Relaxed point defects in Li4TaNb3O12 (R3)

Each is one defect in a periodic cell, named by the atoms that it adds and removes. Nearby atoms may have rearranged, and its site needn't be the most stable one. Unless it was free, the lattice is the bulk crystal's, which may come from another functional.

W in place of one Ta atom (Li16Nb12O48Ta3W, charge -1, atomic moments summing to 1.9 μB), loosely relaxed in r2SCAN:
80
Lattice="-10.2736 0 0 -5.1368 -8.8972 0 -5.1368 -2.9657 9.2416" pbc="T T T"
Li -12.822 -4.427 0.013
W -10.3 -5.915 0.579
Ta -7.739 -1.489 0.626
Ta -2.545 -1.465 0.633
Ta -5.131 -5.936 0.658
O -11.856 -9.071 1.572
O -6.721 -9.02 1.567
O -14.736 -7.47 1.557
O -9.666 -7.418 1.627
O -6.785 -5.76 1.565
O -11.915 -5.749 1.564
O -9.292 -4.663 1.583
O -4.149 -4.59 1.563
O -12.19 -3.007 1.557
O -7.032 -3.023 1.558
O -9.38 -1.312 1.561
O -4.22 -1.3 1.559
Li -12.832 -7.445 2.277
Li -7.721 -7.399 2.268
Li -10.3 -2.978 2.263
Li -5.139 -2.956 2.254
Nb -10.252 -8.88 2.911
Nb -7.713 -4.427 2.935
Nb -15.409 -8.901 2.978
Nb -12.829 -4.46 2.954
O -13.742 -8.729 3.876
O -8.578 -8.724 3.876
O -11.28 -7.559 3.908
O -6.109 -7.546 3.889
O -13.54 -5.989 3.878
O -8.345 -5.975 3.907
O -11.16 -4.273 3.863
O -6.031 -4.278 3.882
O -8.702 -3.089 3.87
O -3.544 -3.096 3.886
O -10.959 -1.544 3.877
O -5.804 -1.517 3.919
Li -12.829 -10.366 4.586
Li -10.266 -5.933 4.564
Li -5.144 -5.938 4.579
Li -2.573 -1.482 4.571
Nb -5.154 -2.961 5.24
Nb -12.823 -7.391 5.269
Nb -7.741 -7.422 5.256
Nb -10.271 -2.969 5.293
O -14.432 -10.508 6.2
O -9.28 -10.516 6.225
O -17.284 -8.963 6.197
O -12.209 -8.943 6.234
O -14.513 -7.235 6.197
O -9.395 -7.248 6.194
O -6.718 -6.098 6.235
O -11.848 -6.041 6.197
O -14.727 -4.477 6.22
O -9.587 -4.515 6.184
O -11.932 -2.8 6.206
O -6.823 -2.792 6.2
Li -15.411 -8.886 6.871
Li -10.299 -8.907 6.877
Li -7.702 -4.468 6.891
Li -12.859 -4.439 6.908
Nb -15.409 -5.918 7.549
Nb -12.825 -10.398 7.596
Nb -17.994 -10.343 7.567
Nb -10.27 -5.934 7.611
O -11.153 -10.189 8.504
O -16.306 -10.148 8.546
O -8.701 -9.013 8.526
O -10.949 -7.481 8.51
O -8.6 -5.752 8.505
O -13.713 -5.745 8.515
O -11.256 -4.585 8.519
O -6.161 -4.554 8.513
O -13.475 -3.027 8.528
O -8.41 -3.036 8.518
O -13.849 -9.095 8.588
O -16.022 -7.433 8.592
Li -15.434 -11.853 9.239
Li -12.856 -7.422 9.205
Li -15.394 -2.968 9.228

W in place of one Ta atom (Li16Nb12O48Ta3W, charge -3), loosely relaxed in r2SCAN:
80
Lattice="-10.2736 0 0 -5.1368 -8.8972 0 -5.1368 -2.9657 9.2416" pbc="T T T"
Li -12.786 -4.447 0.005
W -10.288 -5.936 0.538
Ta -5.12 -5.938 0.649
Ta -7.744 -1.502 0.586
Ta -2.535 -1.456 0.606
O -11.918 -5.735 1.545
O -4.221 -1.324 1.54
O -11.862 -9.088 1.576
O -6.717 -9.014 1.561
O -14.722 -7.464 1.566
O -9.678 -7.418 1.637
O -6.78 -5.775 1.563
O -9.288 -4.685 1.61
O -4.155 -4.587 1.561
O -12.185 -2.992 1.56
O -7.02 -3.017 1.558
O -9.387 -1.321 1.556
Li -10.293 -2.995 2.239
Li -12.802 -7.445 2.258
Li -7.725 -7.404 2.277
Li -5.128 -2.961 2.263
Nb -10.248 -8.893 2.87
Nb -12.806 -4.477 2.932
Nb -7.731 -4.418 2.901
Nb -15.398 -8.915 2.971
O -13.739 -8.744 3.875
O -8.563 -8.735 3.858
O -11.279 -7.566 3.91
O -6.099 -7.548 3.884
O -13.547 -5.982 3.883
O -8.33 -5.962 3.94
O -11.145 -4.281 3.865
O -6.02 -4.294 3.871
O -8.709 -3.071 3.872
O -3.531 -3.085 3.877
O -10.975 -1.534 3.887
O -5.798 -1.514 3.933
Li -10.257 -5.953 4.56
Li -5.145 -5.944 4.593
Li -7.665 -1.48 4.591
Li -2.59 -1.493 4.572
Nb -12.808 -7.378 5.245
Nb -7.754 -7.434 5.214
Nb -5.153 -2.989 5.183
Nb -10.258 -2.973 5.289
O -14.446 -10.499 6.205
O -9.28 -10.533 6.23
O -17.28 -8.97 6.202
O -9.411 -7.258 6.193
O -14.528 -7.25 6.185
O -11.835 -6.023 6.186
O -14.725 -4.486 6.23
O -9.573 -4.505 6.206
O -11.932 -2.819 6.202
O -6.835 -2.794 6.179
O -12.226 -8.923 6.274
O -6.731 -6.123 6.264
Li -15.407 -8.883 6.878
Li -10.287 -8.927 6.868
Li -7.672 -4.472 6.89
Li -12.865 -4.448 6.912
Nb -17.998 -10.342 7.525
Nb -15.41 -5.93 7.497
Nb -12.787 -10.413 7.563
Nb -10.258 -5.953 7.595
O -16.307 -10.165 8.547
O -11.131 -10.202 8.508
O -8.705 -9.007 8.523
O -10.96 -7.481 8.524
O -13.696 -5.764 8.518
O -8.592 -5.771 8.502
O -11.25 -4.591 8.515
O -6.163 -4.551 8.509
O -13.472 -3.031 8.546
O -8.424 -3.039 8.53
O -13.844 -9.107 8.608
O -15.995 -7.436 8.601
Li -12.866 -7.437 9.208
Li -15.383 -2.988 9.211
Li -10.293 -2.969 9.235

W in place of one Ta atom (Li16Nb12O48Ta3W, charge -2, atomic moments summing to 1 μB), loosely relaxed in r2SCAN:
80
Lattice="-10.2736 0 0 -5.1368 -8.8972 0 -5.1368 -2.9657 9.2416" pbc="T T T"
Li -12.804 -4.429 0.005
W -10.303 -5.927 0.559
Ta -7.75 -1.494 0.601
Ta -2.546 -1.456 0.627
Ta -5.127 -5.935 0.656
O -11.86 -9.083 1.584
O -6.723 -9.015 1.567
O -14.731 -7.467 1.559
O -9.657 -7.419 1.624
O -6.782 -5.763 1.564
O -11.91 -5.742 1.552
O -9.289 -4.685 1.618
O -4.147 -4.587 1.563
O -12.187 -3.002 1.555
O -7.018 -3.014 1.559
O -9.388 -1.314 1.559
O -4.219 -1.308 1.556
Li -12.821 -7.446 2.265
Li -7.727 -7.391 2.282
Li -10.296 -2.985 2.258
Li -5.141 -2.955 2.265
Nb -10.262 -8.874 2.891
Nb -12.827 -4.458 2.95
Nb -7.73 -4.407 2.909
Nb -15.407 -8.905 2.978
O -13.742 -8.733 3.878
O -8.575 -8.729 3.87
O -11.286 -7.546 3.897
O -6.102 -7.548 3.887
O -13.544 -5.984 3.876
O -8.318 -5.962 3.939
O -11.159 -4.276 3.867
O -6.023 -4.28 3.882
O -8.711 -3.071 3.874
O -3.536 -3.089 3.88
O -10.968 -1.542 3.879
O -5.788 -1.504 3.943
Li -12.818 -10.365 4.585
Li -10.254 -5.935 4.557
Li -5.154 -5.935 4.589
Li -2.585 -1.477 4.581
Nb -7.761 -7.425 5.23
Nb -5.172 -2.979 5.212
Nb -12.821 -7.381 5.264
Nb -10.267 -2.968 5.294
O -14.442 -10.501 6.207
O -9.284 -10.537 6.244
O -17.282 -8.97 6.196
O -12.214 -8.935 6.242
O -14.516 -7.241 6.195
O -9.416 -7.249 6.193
O -11.85 -6.031 6.197
O -14.719 -4.484 6.225
O -9.583 -4.51 6.19
O -11.932 -2.809 6.201
O -6.838 -2.795 6.197
O -6.725 -6.126 6.27
Li -15.421 -8.883 6.877
Li -10.295 -8.917 6.869
Li -7.693 -4.477 6.89
Li -12.867 -4.436 6.922
Nb -18.001 -10.33 7.539
Nb -15.419 -5.908 7.524
Nb -12.814 -10.402 7.583
Nb -10.268 -5.941 7.608
O -16.306 -10.154 8.545
O -11.15 -10.19 8.509
O -8.706 -9.003 8.525
O -10.956 -7.48 8.516
O -13.699 -5.754 8.522
O -8.6 -5.758 8.507
O -11.247 -4.584 8.515
O -6.165 -4.546 8.51
O -13.461 -3.026 8.544
O -8.42 -3.036 8.522
O -13.853 -9.097 8.598
O -15.992 -7.423 8.616
Li -15.441 -11.852 9.24
Li -12.864 -7.421 9.218
Li -15.384 -2.971 9.218

W in place of one Ta atom (Li16Nb12O48Ta3W, atomic moments summing to 0.9 μB), loosely relaxed in r2SCAN:
80
Lattice="-10.2736 0 0 -5.1368 -8.8972 0 -5.1368 -2.9657 9.2416" pbc="T T T"
Li -15.393 -8.889 0.005
Li -10.304 -8.896 0.007
W -10.314 -5.944 0.619
Ta -7.733 -1.482 0.627
Ta -5.128 -5.929 0.659
Ta -2.562 -1.472 0.657
O -11.879 -5.757 1.538
O -12.185 -3.025 1.549
O -11.839 -9.059 1.566
O -6.715 -9.032 1.562
O -14.742 -7.466 1.554
O -9.602 -7.414 1.557
O -6.787 -5.739 1.559
O -9.307 -4.676 1.597
O -4.129 -4.589 1.566
O -7.039 -3.02 1.561
O -9.374 -1.306 1.561
O -4.222 -1.29 1.563
Li -12.848 -7.443 2.28
Li -7.688 -7.399 2.292
Li -10.288 -2.979 2.266
Li -5.15 -2.96 2.255
Nb -10.282 -8.888 2.947
Nb -7.702 -4.425 2.945
Nb -15.407 -8.904 2.978
Nb -12.859 -4.41 2.994
O -13.734 -8.718 3.87
O -8.597 -8.717 3.873
O -11.269 -7.53 3.861
O -6.12 -7.548 3.879
O -13.515 -5.982 3.856
O -8.34 -5.976 3.906
O -11.17 -4.268 3.86
O -6.026 -4.265 3.895
O -8.705 -3.088 3.866
O -3.549 -3.074 3.9
O -10.959 -1.541 3.876
O -5.793 -1.521 3.913
Li -12.846 -10.366 4.583
Li -7.702 -10.357 4.599
Li -10.262 -5.922 4.569
Li -5.141 -5.942 4.581
Nb -12.833 -7.402 5.286
Nb -7.736 -7.417 5.259
Nb -10.271 -2.961 5.292
Nb -5.173 -2.965 5.289
O -14.422 -10.5 6.199
O -9.292 -10.521 6.235
O -17.293 -8.963 6.196
O -12.177 -8.951 6.197
O -14.506 -7.231 6.185
O -9.392 -7.24 6.19
O -6.706 -6.102 6.241
O -11.849 -6.049 6.189
O -14.715 -4.492 6.213
O -9.594 -4.509 6.18
O -11.935 -2.789 6.201
O -6.83 -2.795 6.208
Li -15.419 -8.878 6.879
Li -10.287 -8.897 6.892
Li -7.715 -4.475 6.892
Li -12.838 -4.438 6.914
Nb -12.846 -10.38 7.617
Nb -17.984 -10.346 7.574
Nb -15.414 -5.902 7.574
Nb -10.27 -5.933 7.607
O -16.3 -10.163 8.55
O -11.173 -10.181 8.508
O -13.865 -9.052 8.547
O -8.7 -9.016 8.525
O -10.94 -7.479 8.508
O -13.715 -5.743 8.518
O -8.596 -5.734 8.502
O -11.263 -4.586 8.511
O -6.147 -4.573 8.512
O -13.476 -3.026 8.528
O -8.384 -3.025 8.518
O -15.989 -7.463 8.581
Li -12.841 -7.411 9.233
Li -7.695 -7.385 9.237

W in place of one Ta atom (Li44Nb33O132Ta10W, charge +1), loosely relaxed in r2SCAN:
220
Lattice="10.2736 -8.8972 0 -10.2736 -2.9657 9.2416 -2.5684 -10.38 -9.2416" pbc="T T T"
Li -2.568 -10.375 -9.227
Ta -0.001 -11.862 -8.578
O 6.126 -19.415 -7.68
O 6.048 -16.122 -7.68
O 3.561 -14.967 -7.68
O 0.665 -13.393 -7.682
O -1.659 -11.676 -7.683
O -1.9 -8.942 -7.683
Li 5.137 -17.791 -6.965
Li 2.568 -13.345 -6.965
Nb 0.003 -14.829 -6.263
Nb 5.138 -14.829 -6.262
Nb -2.567 -10.38 -6.263
O 4.24 -19.095 -5.361
O 1.576 -17.919 -5.358
O -0.676 -16.376 -5.369
O 4.462 -16.364 -5.359
O 1.671 -14.648 -5.361
O 6.809 -14.646 -5.356
O -0.99 -13.474 -5.361
O 4.143 -13.473 -5.359
O -3.244 -11.918 -5.363
O 1.89 -11.918 -5.36
O -0.895 -10.196 -5.365
O -3.56 -9.025 -5.36
O 1.579 -9.022 -5.363
O -0.679 -7.465 -5.36
Li 0 -11.86 -4.65
Li 2.573 -16.307 -4.648
Li -5.131 -11.859 -4.648
Li 5.121 -11.863 -4.636
Li -2.569 -7.418 -4.649
Nb -2.565 -13.348 -3.95
Nb 0.015 -17.78 -3.935
Nb 7.709 -13.363 -3.931
Nb 2.569 -13.346 -3.946
Nb -5.139 -8.898 -3.948
Nb 0.003 -8.895 -3.95
O -1.669 -17.615 -3.055
O -4.14 -16.443 -3.061
O -1.887 -14.887 -3.051
O 5.814 -10.435 -3.053
O 3.469 -8.708 -3.062
O 0.68 -19.328 -3.044
O 3.463 -17.61 -3.045
O 0.994 -16.424 -3.042
O 3.247 -14.882 -3.046
O -4.233 -13.161 -3.041
O 0.893 -13.161 -3.04
O 6.035 -13.17 -3.041
O -6.709 -11.984 -3.038
O -1.576 -11.987 -3.047
O 3.56 -11.988 -3.045
O 8.691 -11.99 -3.048
O -4.454 -10.435 -3.047
O 0.674 -10.431 -3.04
O -1.672 -8.719 -3.046
O -4.142 -7.549 -3.037
O 0.994 -7.537 -3.05
O -1.881 -5.997 -3.035
Li -5.133 -14.83 -2.351
Li -2.57 -10.38 -2.369
Li 2.57 -10.373 -2.351
Li -0.004 -14.823 -2.341
Li 5.136 -14.832 -2.343
Li -7.706 -10.374 -2.342
Li 7.702 -10.375 -2.346
Li 0.005 -5.935 -2.336
Nb -0.001 -20.759 -1.627
Nb -2.566 -16.317 -1.635
Nb 2.57 -16.307 -1.626
Nb -5.142 -11.861 -1.638
Nb 0.002 -11.869 -1.639
Nb 5.139 -11.86 -1.628
Nb -2.563 -7.419 -1.632
Nb 2.575 -7.41 -1.634
Nb -0.006 -2.959 -1.623
O -1.002 -19.408 -0.731
O -3.234 -17.858 -0.734
O 1.907 -17.851 -0.728
O -6.03 -16.114 -0.732
O -0.897 -16.113 -0.733
O -8.709 -14.962 -0.731
O -3.575 -14.965 -0.741
O 1.563 -14.955 -0.728
O -10.94 -13.407 -0.733
O -5.797 -13.403 -0.731
O -0.675 -13.4 -0.728
O 4.473 -13.409 -0.729
O -8.598 -11.664 -0.732
O 1.665 -11.664 -0.732
O 6.809 -11.666 -0.732
O -3.455 -11.641 -0.714
O -6.129 -10.508 -0.726
O -1.033 -10.521 -0.711
O 4.131 -10.511 -0.73
O 9.266 -10.507 -0.732
O -3.216 -8.988 -0.713
O 1.908 -8.96 -0.743
O 7.038 -8.958 -0.735
O -6.028 -7.216 -0.737
O -0.897 -7.234 -0.726
O 4.244 -7.216 -0.736
O -3.567 -6.075 -0.728
O 1.563 -6.068 -0.731
O -0.67 -4.514 -0.732
O 1.668 -2.77 -0.734
Li -5.134 -17.794 0.013
Li 0.001 -17.79 0.016
Li -2.587 -13.351 -0.013
Li -7.703 -13.345 0.013
Li 2.57 -13.339 0.015
Li -5.144 -8.876 -0.012
Li 0.025 -8.903 -0.014
Li 5.139 -8.891 0.013
Li -2.57 -4.446 0.016
Li 2.569 -4.447 0.014
W -2.567 -10.384 0.644
Ta -2.569 -19.278 0.662
Ta -5.137 -14.835 0.657
Ta 0.004 -14.826 0.658
Ta -7.707 -10.386 0.66
Ta 2.574 -10.376 0.657
Ta 7.702 -10.373 0.665
Ta -5.137 -5.926 0.66
Ta -0.004 -5.925 0.661
Ta 5.141 -5.929 0.662
O -4.128 -13.479 1.539
O -1.909 -11.839 1.517
O -4.156 -10.228 1.518
O 0.894 -10.182 1.538
O -1.642 -9.084 1.519
O -4.47 -7.48 1.539
O -1.575 -17.935 1.56
O -4.463 -16.355 1.564
O 0.662 -16.352 1.563
O -6.79 -14.641 1.56
O -1.662 -14.618 1.554
O 3.478 -14.647 1.561
O -9.282 -13.485 1.559
O 0.991 -13.481 1.559
O -7.033 -11.912 1.558
O 3.231 -11.906 1.559
O -9.356 -10.189 1.565
O 6.042 -10.19 1.56
O -6.691 -9.046 1.552
O 3.553 -9.033 1.563
O 0.646 -7.477 1.551
O 5.803 -7.459 1.561
O -1.663 -5.747 1.558
O 3.479 -5.743 1.557
O -4.147 -4.59 1.562
O 0.987 -4.594 1.564
O -1.903 -3.01 1.558
Li -2.563 -16.315 2.272
Li -10.274 -11.86 2.276
Li -5.143 -11.887 2.281
Li 0.03 -11.857 2.286
Li 5.135 -11.859 2.279
Li -7.712 -7.416 2.272
Li -2.59 -7.393 2.284
Li 2.568 -7.406 2.27
Li -0.001 -2.963 2.276
Nb -2.593 -13.389 2.993
Nb -7.709 -13.349 2.979
Nb 2.573 -13.346 2.98
Nb -10.276 -8.896 2.98
Nb -5.161 -8.854 2.994
Nb 0.049 -8.896 2.993
Nb 5.139 -8.894 2.98
Nb -2.566 -4.44 2.98
O -3.561 -11.983 3.848
O -0.682 -10.44 3.848
O -3.458 -8.716 3.845
O -1 -16.435 3.879
O -3.268 -14.889 3.893
O -6.031 -13.165 3.869
O -0.905 -13.155 3.85
O 1.577 -11.988 3.873
O -5.803 -10.432 3.851
O 4.462 -10.432 3.882
O -8.598 -8.706 3.874
O 1.687 -8.734 3.888
O -0.994 -7.552 3.852
O -6.121 -7.517 3.889
O -8.384 -5.985 3.88
O -3.248 -5.986 3.869
O -6.032 -4.263 3.881
O -0.896 -4.268 3.877
O -3.558 -3.088 3.884
Li -0.008 -14.821 4.587
Li -7.7 -10.373 4.584
Li -2.567 -10.377 4.576
Li 2.581 -10.39 4.606
Li -5.128 -5.913 4.605
Li 0.002 -5.936 4.584
Nb -5.133 -11.86 5.287
Nb -0.004 -11.861 5.289
Nb -7.726 -7.405 5.309
Nb -2.568 -7.416 5.286
Nb -5.135 -2.963 5.298
O 0.669 -13.403 6.184
O -1.677 -11.681 6.182
O -4.141 -10.502 6.182
O 0.99 -10.507 6.19
O -1.89 -8.957 6.181
O -7.027 -8.946 6.187
O -9.391 -7.236 6.198
O -4.239 -7.232 6.186
O -6.717 -6.054 6.198
O -4.457 -4.502 6.194
O -6.808 -2.782 6.193
Li -5.136 -8.893 6.894
Li -0.002 -8.896 6.894
Li -7.712 -4.443 6.896
Nb -2.568 -10.378 7.609
Nb -5.137 -5.932 7.613
O -0.897 -10.182 8.505
O -3.572 -9.028 8.506
O -5.802 -7.475 8.509
